Relaxed structures from a DFT study of the gas-phase insertion GeH4 + SiH2 → GeH3SiH3

They can include metastable forms and fragments. Learned potentials proposed many of the starting structures.

The reactants' complex (1 Ge, 6 H and 1 Si atoms, singlet), relaxed in ωB97X-D3(BJ):
8
pbc="F F F"
Ge -0.898 -0.221 -0.636
H 0.556 0.448 -0.292
H -0.858 -1.742 -0.738
H -2.036 0.331 0.217
H -0.961 0.392 -2.048
Si 0.888 -0.119 1.362
H 1.131 1.371 1.489
H 2.177 -0.461 0.645
